Relaxed crystal structures

CsDy5S8 (C2/m), relaxed in r2SCAN+rVV10:
{"group": "C2/m", "cell": {"a": 20.26, "b": 3.973, "c": 9.572, "beta": 103.54}, "sites": [["Cs", "2a", 0, 0, 0], ["Dy", "2d", 0, 0.5, 0.5], ["Dy", "4i", 0.1565, 0, 0.4471], ["Dy", "4i", 0.2012, 0, 0.8409], ["S", "4i", 0.0781, 0, 0.6459], ["S", "4i", 0.2729, 0, 0.3554], ["S", "4i", 0.3295, 0, 0.0018], ["S", "4i", 0.4177, 0, 0.6896]]}
